Relaxed structures from a DFT study of these cases:
- MoCl5 adsorbed on a full inhibitor layer of butanal (bound by butanal → C4H7O* + ½ H2; 5.6 per nm²) on bare TiN(100)
- the reaction MoCl5 → MoCl4* + Cl* at a full inhibitor layer of butanal (bound by butanal → C4H7O* + ½ H2; 5.6 per nm²) on bare TiN(100)
- the reaction [C4H7O]* + MoCl5 → Cl* + [C4H7O]MoCl4* at a full inhibitor layer of butanal (bound by butanal → C4H7O* + ½ H2; 5.6 per nm²) on bare TiN(100)
- MoCl5 adsorbed on a full inhibitor layer of butanal (bound by butanal → C4H7O* + ½ H2; 5.6 per nm²), less one molecule per cell, on bare TiN(100)
- the reaction MoCl5 → MoCl4* + Cl* at a full inhibitor layer of butanal (bound by butanal → C4H7O* + ½ H2; 5.6 per nm²), less one molecule per cell, on bare TiN(100)
- the reaction [C4H7O]* + MoCl5 → Cl* + [C4H7O]MoCl4* at a full inhibitor layer of butanal (bound by butanal → C4H7O* + ½ H2; 5.6 per nm²), less one molecule per cell, on bare TiN(100)

They can include metastable forms and reference structures, such as a clean host or a free molecule. Learned potentials proposed many of the starting structures, and made any amorphous part.

A slab (C40Cl5H70MoN80O10Ti80, net moment 2 μB), relaxed in r2SCAN+rVV10 with the first 80 atoms held:
286
Lattice="13.3585 0 0 0 13.3585 0 0 0 30" pbc="T T F"
N 0 0 6
N 6.679 0 6
Ti 4.676 0.668 6
Ti 11.355 0.668 6
N 2.672 1.336 6
N 9.351 1.336 6
Ti 0.668 2.004 6
Ti 7.347 2.004 6
N 5.343 2.672 6
N 12.023 2.672 6
Ti 3.34 3.34 6
Ti 10.019 3.34 6
N 1.336 4.008 6
N 8.015 4.008 6
Ti 6.011 4.676 6
Ti 12.691 4.676 6
N 4.008 5.343 6
N 10.687 5.343 6
Ti 2.004 6.011 6
Ti 8.683 6.011 6
N 0 6.679 6
N 6.679 6.679 6
Ti 4.676 7.347 6
Ti 11.355 7.347 6
N 2.672 8.015 6
N 9.351 8.015 6
Ti 0.668 8.683 6
Ti 7.347 8.683 6
N 5.343 9.351 6
N 12.023 9.351 6
Ti 3.34 10.019 6
Ti 10.019 10.019 6
N 1.336 10.687 6
N 8.015 10.687 6
Ti 6.011 11.355 6
Ti 12.691 11.355 6
N 4.008 12.023 6
N 10.687 12.023 6
Ti 2.004 12.691 6
Ti 8.683 12.691 6
Ti 0 0 8.112
Ti 6.679 0 8.112
N 4.676 0.668 8.112
N 11.355 0.668 8.112
Ti 2.672 1.336 8.112
Ti 9.351 1.336 8.112
N 0.668 2.004 8.112
N 7.347 2.004 8.112
Ti 5.343 2.672 8.112
Ti 12.023 2.672 8.112
N 3.34 3.34 8.112
N 10.019 3.34 8.112
Ti 1.336 4.008 8.112
Ti 8.015 4.008 8.112
N 6.011 4.676 8.112
N 12.691 4.676 8.112
Ti 4.008 5.343 8.112
Ti 10.687 5.343 8.112
N 2.004 6.011 8.112
N 8.683 6.011 8.112
Ti 0 6.679 8.112
Ti 6.679 6.679 8.112
N 4.676 7.347 8.112
N 11.355 7.347 8.112
Ti 2.672 8.015 8.112
Ti 9.351 8.015 8.112
N 0.668 8.683 8.112
N 7.347 8.683 8.112
Ti 5.343 9.351 8.112
Ti 12.023 9.351 8.112
N 3.34 10.019 8.112
N 10.019 10.019 8.112
Ti 1.336 10.687 8.112
Ti 8.015 10.687 8.112
N 6.011 11.355 8.112
N 12.691 11.355 8.112
Ti 4.008 12.023 8.112
Ti 10.687 12.023 8.112
N 2.004 12.691 8.112
N 8.683 12.691 8.112
Ti 4.652 0.632 10.209
Ti 11.375 0.631 10.21
N 2.675 1.342 10.236
N 9.357 1.328 10.244
Ti 0.679 1.994 10.215
Ti 7.358 2.032 10.203
N 5.337 2.664 10.23
N 12.021 2.671 10.23
Ti 3.343 3.385 10.215
Ti 9.999 3.369 10.197
N 1.329 4.007 10.24
Ti 6.008 4.678 10.214
Ti 12.689 4.715 10.209
Ti 2.011 5.997 10.228
Ti 8.71 5.999 10.218
N 6.69 6.689 10.243
Ti 11.346 7.342 10.236
Ti 4.671 7.355 10.221
N 2.665 8.029 10.243
Ti 0.64 8.687 10.248
Ti 7.36 8.717 10.233
Ti 3.367 10.053 10.226
Ti 6 11.318 10.223
Ti 12.683 11.367 10.241
Ti 8.69 12.643 10.214
Ti 1.982 12.674 10.234
N 6.681 13.354 10.238
N 0.004 0 10.26
N 8.009 4.011 10.254
N 10.689 5.345 10.263
N 4.013 5.355 10.259
N 0 6.69 10.278
N 9.353 8.013 10.275
N 5.346 9.344 10.264
N 12.019 9.35 10.298
Ti 10.031 10.01 10.253
N 1.332 10.679 10.254
N 8.018 10.682 10.273
N 4.005 12.026 10.27
N 10.687 12.012 10.263
Ti 6.671 0.008 12.201
Ti 2.67 1.34 12.221
Ti 9.339 1.34 12.231
Ti 5.339 2.677 12.209
Ti 12.034 2.663 12.19
N 12.682 4.648 12.241
Ti 6.677 6.676 12.21
Ti 2.664 8.016 12.223
N 4.682 0.695 12.315
N 11.362 0.697 12.295
N 0.672 2.028 12.298
N 7.33 1.979 12.299
N 3.342 3.338 12.34
N 10.019 3.301 12.274
Ti 1.358 4.024 12.309
N 6.015 4.677 12.305
N 2.043 6.023 12.293
N 8.663 5.984 12.276
N 4.679 7.349 12.302
N 11.362 7.33 12.348
N 0.675 8.674 12.348
N 7.341 8.668 12.302
N 3.336 10.024 12.297
N 10.017 10.012 12.324
Ti 1.328 10.71 12.328
N 6.005 11.364 12.298
N 12.697 11.364 12.318
N 2.001 12.721 12.305
N 8.663 12.716 12.289
Ti 12.045 9.356 12.435
Ti 10.694 12.042 12.423
Ti 8.004 3.99 12.498
Ti 10.682 5.284 12.538
Ti 13.333 6.682 12.476
Ti 9.364 7.99 12.532
Ti 0.013 0.043 12.595
Ti 4.03 5.356 12.558
Ti 5.325 9.333 12.601
Ti 8.006 10.686 12.553
Ti 4.022 12.04 12.562
O 8.084 3.836 14.324
O 10.739 5.064 14.343
O 0.172 6.288 14.327
O 9.193 7.837 14.339
O 0.023 0.276 14.393
O 4.237 5.32 14.396
O 5.191 9.207 14.389
O 7.892 10.796 14.357
O 4.042 12.217 14.359
H 8.41 1.19 14.552
O 12.132 9.299 14.589
H 13.256 3.664 14.667
C 1.065 5.412 14.733
Cl 10.636 12.18 14.69
C 0.907 4.054 14.771
Cl 1.439 10.824 14.79
H 6.233 5.152 14.888
H 2.023 5.835 15.046
H 1.79 2.137 15.126
H 2.937 3.474 15.132
H 11.976 1.513 15.23
C 8.567 3.139 15.341
C 5.219 4.985 15.253
C 8.309 7.901 15.346
H 7.696 8.797 15.349
H 6.247 11.52 15.329
H 5.561 0.713 15.391
C 8.736 1.807 15.393
C 1.933 3.178 15.44
C 12.822 0.857 15.46
H 4.716 7.577 15.541
C 11.23 9.147 15.548
H 10.333 9.758 15.491
C 7.281 11.211 15.471
C 11.139 5.369 15.571
C 4.798 8.662 15.558
C 3.943 12.753 15.575
H 11.251 6.433 15.729
C 4.772 0.337 16.042
H 8.828 3.753 16.2
H 3.144 12.328 16.181
H 11.266 3.429 16.346
H 8.803 6.091 16.294
C 8.185 6.986 16.313
Mo 13.173 10.121 16.394
H 10.32 0.902 16.503
C 5.013 4.461 16.467
C 11.411 4.489 16.543
H 12.368 7.67 16.508
H 4.664 10.477 16.535
H 8.816 0.074 16.586
C 9.244 1.077 16.6
Cl 1.216 8.221 16.552
C 4.555 9.402 16.643
C 13.221 0.622 16.715
C 11.575 8.39 16.656
H 8.915 10.909 16.738
C 7.874 11.216 16.671
H 3.997 4.325 16.816
H 0.688 13.289 16.857
C 1.803 3.258 16.957
H 6.392 2.975 17.09
H 7.019 4.586 17.196
H 6.332 6.556 17.226
H 0.803 2.961 17.257
H 1.966 4.283 17.305
C 4.713 0.891 17.426
H 4.477 1.958 17.361
C 6.115 3.997 17.367
H 3.386 6.982 17.365
C 7.205 7.184 17.421
H 6.834 8.21 17.378
H 2.511 2.598 17.461
Cl 11.553 11.29 17.648
H 12.141 2.146 17.766
H 12.241 5.974 17.801
H 10.269 7.258 17.808
H 6.135 11.736 17.787
H 5.723 0.858 17.854
C 12.538 1.142 17.943
C 8.956 1.74 17.941
C 11.992 4.913 17.855
C 10.753 8.238 17.891
H 9.949 8.975 17.911
C 7.214 11.649 17.939
H 2.709 0.279 18.011
H 9.365 2.749 18.005
H 12.95 4.404 18.002
C 4.117 8.936 17.99
Cl 1.237 11.027 18.039
H 11.665 0.51 18.138
H 7.882 1.809 18.126
C 3.901 7.444 18.208
H 3.187 9.467 18.213
H 7.566 12.653 18.212
C 3.737 0.211 18.371
H 4.837 6.912 18.354
H 3.963 12.507 18.491
H 4.836 9.314 18.733
H 9.4 1.158 18.752
C 5.735 4.019 18.843
C 7.719 6.87 18.823
H 8.093 5.845 18.891
H 7.168 9.702 18.907
H 4.852 3.401 19.027
H 10.145 5.124 18.986
H 0.923 1.759 19.108
C 11.123 4.649 19.084
H 3.285 7.284 19.094
H 8.522 7.542 19.127
H 12.409 7.588 19.148
C 7.525 10.713 19.106
C 0.045 1.119 19.198
H 10.963 3.581 19.237
H 5.502 5.028 19.183
C 11.561 8.273 19.189
H 8.603 10.659 19.276
H 0.388 0.102 19.396
H 3.773 0.677 19.357
H 11.952 9.271 19.383
H 6.547 3.634 19.463
H 6.914 6.972 19.554
H 11.601 5.044 19.982
H 10.93 7.98 20.03
H 7.056 11.063 20.027
H 12.83 1.456 20.063

A slab (C40Cl5H70MoN80O10Ti80, net moment 1.1 μB), relaxed in r2SCAN+rVV10 with the first 80 atoms held:
286
Lattice="13.3585 0 0 0 13.3585 0 0 0 30" pbc="T T F"
N 0 0 6
N 6.679 0 6
Ti 4.676 0.668 6
Ti 11.355 0.668 6
N 2.672 1.336 6
N 9.351 1.336 6
Ti 0.668 2.004 6
Ti 7.347 2.004 6
N 5.343 2.672 6
N 12.023 2.672 6
Ti 3.34 3.34 6
Ti 10.019 3.34 6
N 1.336 4.008 6
N 8.015 4.008 6
Ti 6.011 4.676 6
Ti 12.691 4.676 6
N 4.008 5.343 6
N 10.687 5.343 6
Ti 2.004 6.011 6
Ti 8.683 6.011 6
N 0 6.679 6
N 6.679 6.679 6
Ti 4.676 7.347 6
Ti 11.355 7.347 6
N 2.672 8.015 6
N 9.351 8.015 6
Ti 0.668 8.683 6
Ti 7.347 8.683 6
N 5.343 9.351 6
N 12.023 9.351 6
Ti 3.34 10.019 6
Ti 10.019 10.019 6
N 1.336 10.687 6
N 8.015 10.687 6
Ti 6.011 11.355 6
Ti 12.691 11.355 6
N 4.008 12.023 6
N 10.687 12.023 6
Ti 2.004 12.691 6
Ti 8.683 12.691 6
Ti 0 0 8.112
Ti 6.679 0 8.112
N 4.676 0.668 8.112
N 11.355 0.668 8.112
Ti 2.672 1.336 8.112
Ti 9.351 1.336 8.112
N 0.668 2.004 8.112
N 7.347 2.004 8.112
Ti 5.343 2.672 8.112
Ti 12.023 2.672 8.112
N 3.34 3.34 8.112
N 10.019 3.34 8.112
Ti 1.336 4.008 8.112
Ti 8.015 4.008 8.112
N 6.011 4.676 8.112
N 12.691 4.676 8.112
Ti 4.008 5.343 8.112
Ti 10.687 5.343 8.112
N 2.004 6.011 8.112
N 8.683 6.011 8.112
Ti 0 6.679 8.112
Ti 6.679 6.679 8.112
N 4.676 7.347 8.112
N 11.355 7.347 8.112
Ti 2.672 8.015 8.112
Ti 9.351 8.015 8.112
N 0.668 8.683 8.112
N 7.347 8.683 8.112
Ti 5.343 9.351 8.112
Ti 12.023 9.351 8.112
N 3.34 10.019 8.112
N 10.019 10.019 8.112
Ti 1.336 10.687 8.112
Ti 8.015 10.687 8.112
N 6.011 11.355 8.112
N 12.691 11.355 8.112
Ti 4.008 12.023 8.112
Ti 10.687 12.023 8.112
N 2.004 12.691 8.112
N 8.683 12.691 8.112
Ti 4.652 0.656 10.23
Ti 11.373 0.661 10.218
N 2.676 1.34 10.246
N 9.351 1.334 10.247
Ti 0.688 1.985 10.232
Ti 7.337 2.029 10.209
N 12.029 2.678 10.24
Ti 3.343 3.338 10.242
Ti 10.004 3.358 10.212
Ti 6.015 4.653 10.217
Ti 12.693 4.713 10.225
N 4.009 5.344 10.247
Ti 1.993 5.987 10.216
Ti 8.721 6.015 10.229
N 6.692 6.68 10.248
Ti 4.682 7.356 10.214
N 2.666 8.02 10.24
Ti 0.624 8.658 10.21
Ti 7.357 8.717 10.226
Ti 3.38 10.048 10.21
Ti 10.026 9.987 10.231
N 1.339 10.681 10.241
Ti 6 11.327 10.223
Ti 12.685 11.368 10.22
N 10.683 12.015 10.236
Ti 2.004 12.712 10.231
Ti 8.682 12.669 10.218
N 6.675 13.356 10.238
N 0.003 -0.001 10.254
N 5.335 2.666 10.267
N 1.333 3.999 10.27
N 8.017 4.016 10.263
N 10.694 5.348 10.265
N 13.356 6.682 10.267
Ti 11.356 7.345 10.254
N 9.352 8.011 10.276
N 5.349 9.347 10.261
N 12.019 9.352 10.271
N 8.02 10.688 10.267
N 4.008 12.026 10.262
Ti 6.674 0.004 12.206
Ti 12.031 2.647 12.211
Ti 6.665 6.677 12.223
Ti 2.685 8.008 12.211
Ti 1.328 10.696 12.206
Ti 10.688 12.048 12.219
N 4.697 0.649 12.301
N 11.34 0.676 12.338
Ti 9.33 1.329 12.297
N 0.653 1.991 12.303
N 7.326 1.984 12.264
N 3.334 3.35 12.31
N 10.051 3.328 12.252
N 6.038 4.683 12.312
N 12.692 4.66 12.289
Ti 4.006 5.337 12.346
N 2.008 6.022 12.292
N 8.683 5.996 12.317
N 4.675 7.346 12.284
N 11.354 7.353 12.303
N 0.686 8.71 12.305
N 7.342 8.674 12.287
N 3.317 10.01 12.294
N 10.021 10.037 12.309
N 6.013 11.367 12.305
N 12.697 11.367 12.297
N 1.995 12.669 12.308
N 8.684 12.705 12.319
Ti 2.679 1.333 12.353
Ti 5.348 2.687 12.445
Ti 1.338 4.018 12.427
Ti 8.015 4.01 12.432
Ti 5.343 9.328 12.543
Ti 10.718 5.316 12.584
Ti 0.019 6.699 12.566
Ti 9.341 8.01 12.555
Ti 12.024 9.369 12.57
Ti 8.019 10.702 12.553
Ti 4.009 12.005 12.599
Ti 13.353 13.35 12.613
O 8.245 3.597 14.287
O 0.008 6.772 14.342
O 5.239 9.248 14.331
O 13.276 0.016 14.405
O 5.24 2.778 14.431
O 10.745 5.2 14.399
O 9.178 8.033 14.361
O 11.977 9.503 14.384
O 7.925 10.806 14.381
O 3.891 11.912 14.402
Cl 2.803 1.288 14.722
C 9.036 2.619 14.679
Cl 4.106 5.491 14.719
H 7.638 1.045 14.758
C 8.692 1.311 14.823
Cl 1.231 3.977 14.818
H 6.985 6.658 14.764
H 10.066 2.909 14.914
H 2.931 8.171 14.962
H 6.3 11.834 15.113
H 9.449 12.696 15.146
H 10.661 0.611 15.274
H 10.404 10.455 15.29
H 2.328 10.956 15.33
C 7.201 11.283 15.399
C 9.624 0.357 15.504
H 13.243 1.738 15.515
H 9.062 5.538 15.491
C 8.494 7.913 15.496
C 4.733 9.069 15.548
C 11.379 9.993 15.473
C 3.156 11.651 15.492
C 13.145 0.656 15.579
C 5.808 3.198 15.596
H 6.424 4.087 15.592
C 10.107 5.274 15.574
C 12.979 6.929 15.606
C 7.382 7.183 15.639
H 11.975 7.331 15.72
C 3.542 8.521 15.797
Mo 3.74 3.264 15.941
H 8.963 8.409 16.342
H 5.381 9.428 16.342
H 5.51 1.244 16.416
H 1.361 6.163 16.454
C 0.391 6.605 16.648
C 12.928 0.004 16.724
C 5.617 2.3 16.673
C 11.901 9.911 16.704
C 7.521 11.083 16.683
C 3.376 12.199 16.69
H 12.885 12.278 16.674
C 10.65 5.044 16.776
H 5.618 6.988 16.795
H 12.86 9.413 16.825
H 4.188 12.912 16.788
H 11.699 4.777 16.853
C 6.697 6.876 16.925
H 8.404 10.489 16.899
C 9.417 0.415 17.015
H 6.815 5.802 17.132
H 1.964 8.842 17.149
C 2.948 8.354 17.152
H 8.371 0.241 17.267
H 2.739 7.293 17.307
H 9.696 1.4 17.391
H 11.638 2.418 17.425
H 0.028 2.669 17.533
H 10.023 13.027 17.526
Cl 2.591 2.072 17.645
H 10.336 11.014 17.609
H 6.359 12.6 17.648
Cl 3.895 4.893 17.674
H 8.811 5.469 17.72
H 2.025 11.005 17.835
C 6.717 11.584 17.846
H 1.669 12.716 17.784
H 7.35 2.272 17.868
C 11.231 10.468 17.916
C 2.486 11.997 17.873
C 12.751 0.665 18.049
C 12.536 2.166 17.993
C 6.308 2.607 17.976
C 9.842 5.268 18.016
H 6.983 8.743 17.986
H 5.807 10.982 17.954
H 6.347 3.691 18.115
C 13.331 6.811 18.063
H 12.266 7.055 18.09
C 7.171 7.677 18.127
H 4.093 9.883 18.175
H 8.239 7.548 18.308
C 3.781 8.85 18.318
H 11.89 11.203 18.393
H 10.201 6.181 18.512
H 0.494 7.689 18.474
H 4.67 8.236 18.451
H 10.195 8.66 18.532
H 11.911 0.192 18.572
H 9.521 3.202 18.618
H 13.104 4.726 18.622
H 0.268 0.458 18.679
H 1.344 5.376 18.941
H 12.423 2.563 19.002
C 0.278 5.614 18.96
H 6.646 7.355 19.028
C 10.855 9.417 18.961
H 5.622 0.875 19.086
C 9.857 4.146 19.05
H 8.378 12.166 19.128
C 5.698 1.958 19.209
H 3.203 8.801 19.243
C 7.481 11.545 19.164
C 3.166 12.24 19.217
H 11.74 8.907 19.344
H 3.505 13.275 19.278
H 4.696 2.343 19.393
H 7.793 10.524 19.398
H 4.027 11.589 19.376
H 10.855 3.993 19.458
H 10.34 9.879 19.805
H 9.189 4.391 19.879
H 13.345 5.814 19.993
H 6.859 11.901 19.986
H 2.466 12.07 20.038
H 6.317 2.151 20.088

A slab (C36Cl5H63MoN80O9Ti80, net moment 1.9 μB), relaxed in r2SCAN+rVV10 with the first 80 atoms held:
274
Lattice="13.3585 0 0 0 13.3585 0 0 0 27.5" pbc="T T F"
N 0 0 6
N 6.679 0 6
Ti 4.676 0.668 6
Ti 11.355 0.668 6
N 2.672 1.336 6
N 9.351 1.336 6
Ti 0.668 2.004 6
Ti 7.347 2.004 6
N 5.343 2.672 6
N 12.023 2.672 6
Ti 3.34 3.34 6
Ti 10.019 3.34 6
N 1.336 4.008 6
N 8.015 4.008 6
Ti 6.011 4.676 6
Ti 12.691 4.676 6
N 4.008 5.343 6
N 10.687 5.343 6
Ti 2.004 6.011 6
Ti 8.683 6.011 6
N 0 6.679 6
N 6.679 6.679 6
Ti 4.676 7.347 6
Ti 11.355 7.347 6
N 2.672 8.015 6
N 9.351 8.015 6
Ti 0.668 8.683 6
Ti 7.347 8.683 6
N 5.343 9.351 6
N 12.023 9.351 6
Ti 3.34 10.019 6
Ti 10.019 10.019 6
N 1.336 10.687 6
N 8.015 10.687 6
Ti 6.011 11.355 6
Ti 12.691 11.355 6
N 4.008 12.023 6
N 10.687 12.023 6
Ti 2.004 12.691 6
Ti 8.683 12.691 6
Ti 0 0 8.112
Ti 6.679 0 8.112
N 4.676 0.668 8.112
N 11.355 0.668 8.112
Ti 2.672 1.336 8.112
Ti 9.351 1.336 8.112
N 0.668 2.004 8.112
N 7.347 2.004 8.112
Ti 5.343 2.672 8.112
Ti 12.023 2.672 8.112
N 3.34 3.34 8.112
N 10.019 3.34 8.112
Ti 1.336 4.008 8.112
Ti 8.015 4.008 8.112
N 6.011 4.676 8.112
N 12.691 4.676 8.112
Ti 4.008 5.343 8.112
Ti 10.687 5.343 8.112
N 2.004 6.011 8.112
N 8.683 6.011 8.112
Ti 0 6.679 8.112
Ti 6.679 6.679 8.112
N 4.676 7.347 8.112
N 11.355 7.347 8.112
Ti 2.672 8.015 8.112
Ti 9.351 8.015 8.112
N 0.668 8.683 8.112
N 7.347 8.683 8.112
Ti 5.343 9.351 8.112
Ti 12.023 9.351 8.112
N 3.34 10.019 8.112
N 10.019 10.019 8.112
Ti 1.336 10.687 8.112
Ti 8.015 10.687 8.112
N 6.011 11.355 8.112
N 12.691 11.355 8.112
Ti 4.008 12.023 8.112
Ti 10.687 12.023 8.112
N 2.004 12.691 8.112
N 8.683 12.691 8.112
Ti 4.672 0.645 10.219
Ti 11.362 0.67 10.222
N 2.674 1.336 10.225
Ti 0.66 1.967 10.206
Ti 7.351 2.025 10.216
N 5.344 2.665 10.244
N 12.021 2.677 10.228
Ti 3.363 3.357 10.196
Ti 10.006 3.354 10.219
N 1.33 4.007 10.235
Ti 6.016 4.674 10.238
Ti 12.662 4.698 10.217
Ti 2.032 6.028 10.229
Ti 8.708 6.004 10.234
N 0.003 6.681 10.242
Ti 4.672 7.342 10.23
Ti 11.345 7.357 10.237
Ti 0.65 8.68 10.233
Ti 7.351 8.707 10.239
Ti 3.367 10.018 10.233
Ti 10.026 9.999 10.227
N 1.338 10.679 10.238
Ti 6.003 11.332 10.222
Ti 12.684 11.362 10.229
N 10.682 12.02 10.24
Ti 2.001 12.682 10.219
Ti 8.677 12.67 10.222
N 6.68 13.356 10.238
N 9.351 1.334 10.252
N 8.012 4.012 10.269
N 4.016 5.344 10.263
N 10.69 5.35 10.265
N 6.69 6.683 10.275
N 2.671 8.023 10.252
N 9.346 8.014 10.273
N 5.348 9.341 10.277
N 12.024 9.353 10.269
N 8.017 10.688 10.269
N 4.008 12.02 10.259
N -0.001 13.352 10.264
Ti 6.673 0.006 12.214
Ti 2.668 1.328 12.204
Ti 12.046 2.671 12.215
N 3.311 3.315 12.25
Ti 1.346 4.007 12.209
Ti 1.322 10.697 12.217
Ti 10.694 12.039 12.224
N 4.675 0.674 12.322
N 11.345 0.678 12.33
Ti 9.338 1.335 12.315
N 0.678 2.014 12.308
N 7.324 1.978 12.293
Ti 5.326 2.671 12.302
N 10.048 3.34 12.276
N 6.038 4.67 12.333
N 12.716 4.665 12.329
N 8.679 5.989 12.289
Ti 0.02 6.673 12.255
Ti 6.679 6.664 12.315
N 4.68 7.309 12.295
N 11.366 7.349 12.322
Ti 2.68 7.997 12.345
N 0.68 8.69 12.336
N 7.326 8.698 12.296
N 3.323 10.041 12.278
N 10.029 10.039 12.311
N 6.001 11.365 12.326
N 12.695 11.373 12.334
N 1.998 12.694 12.305
N 8.686 12.71 12.32
N 2.006 5.997 12.352
Ti 8.013 3.99 12.456
Ti 3.992 5.326 12.459
Ti 9.37 8.027 12.479
Ti 5.351 9.345 12.484
Ti 13.346 0.026 12.557
Ti 10.696 5.334 12.567
Ti 12.034 9.349 12.582
Ti 8.013 10.708 12.572
Ti 4.007 12.044 12.56
O 8.201 3.598 14.349
O 4.077 4.9 14.32
O 9.095 8.009 14.306
O 4.977 9.146 14.344
O 0.028 0.238 14.384
O 10.699 5.373 14.376
H 13.318 7.073 14.429
O 12.006 9.406 14.4
O 7.925 10.847 14.381
O 3.843 12.116 14.389
C 9.103 2.715 14.727
H 12.47 2.712 14.71
C 3.721 9.017 14.721
H 7.932 0.956 14.806
H 3.459 2.349 14.799
C 4.857 3.928 14.773
H 7.744 5.76 14.816
H 3.458 6.911 14.786
C 2.968 7.879 14.802
C 8.935 1.368 14.863
C 4.504 2.627 14.941
H 10.091 3.137 14.943
H 1.883 12.461 14.905
H 5.872 4.225 15.048
H 1.209 5.893 14.992
C 7.985 7.844 15.009
H 3.233 9.95 14.991
H 10.977 0.72 15.065
H 5.406 0.701 15.249
C 7.296 6.69 15.159
C 0.677 6.816 15.232
H 1.149 8.921 15.29
H 10.72 10.747 15.271
H 6.198 11.543 15.254
C 2.848 12.148 15.302
H 9.771 12.827 15.33
C 0.252 1.081 15.397
C 10.002 0.523 15.515
C 13.127 2.327 15.498
C 10.801 6.024 15.543
H 11.15 7.052 15.457
C 1.637 7.965 15.507
H 7.634 8.745 15.513
C 11.537 10.05 15.477
C 7.229 11.246 15.459
C 5.371 1.69 15.726
H 6.389 2.089 15.748
H 5.289 6.2 15.788
H 0.034 6.615 16.09
H 0.871 0.667 16.19
C 6.207 6.632 16.187
H 0.466 4.155 16.334
H 5.94 7.647 16.493
H 1.851 7.979 16.581
C 2.989 11.752 16.572
C 13.34 3.229 16.669
C 10.486 5.495 16.729
C 12.002 9.868 16.718
C 7.739 11.23 16.696
H 10.096 4.48 16.778
H 8.757 10.87 16.827
H 12.793 9.141 16.888
H 3.962 11.409 16.914
C 10.095 0.775 17.021
H 12.358 3.556 17.03
H 6.941 4.811 17.138
H 0.934 12.015 17.071
H 3.844 1.106 17.155
C 4.847 1.536 17.156
H 10.309 1.829 17.215
C 6.656 5.832 17.411
H 10.896 0.186 17.469
H 9.157 0.524 17.522
H 1.79 2.365 17.503
C 1.857 11.652 17.536
Cl 2.987 5.492 17.561
H 10.788 11.392 17.556
H 5.954 11.891 17.635
H 5.491 0.875 17.737
H 4.803 2.507 17.654
C 0.777 2.628 17.816
H 11.014 7.253 17.775
H 1.698 10.588 17.754
H 7.526 6.303 17.875
C 11.497 10.631 17.896
C 6.974 11.612 17.917
C 10.676 6.239 18.006
Cl 3.883 8.656 18.104
H 0.294 1.728 18.205
H 5.86 5.779 18.154
H 12.335 11.171 18.355
H 7.423 12.505 18.371
H 12.668 5.507 18.5
H 9.714 6.341 18.523
H 0.869 3.347 18.63
H 9.97 9.235 18.559
H 6.502 9.587 18.55
H 2.264 0.083 18.717
C 11.674 5.563 18.947
C 2.13 12.367 18.859
C 10.841 9.754 18.964
C 6.949 10.493 18.96
H 11.36 4.545 19.193
Mo 2.748 6.906 19.334
H 11.537 9.002 19.337
H 7.96 10.26 19.299
H 3.035 11.97 19.323
Cl 0.911 8.253 19.391
H 1.307 12.216 19.559
H 10.517 10.359 19.813
H 6.361 10.787 19.83
H 11.772 6.117 19.881
Cl 1.614 5.243 20.543
Cl 4.382 7.015 20.877
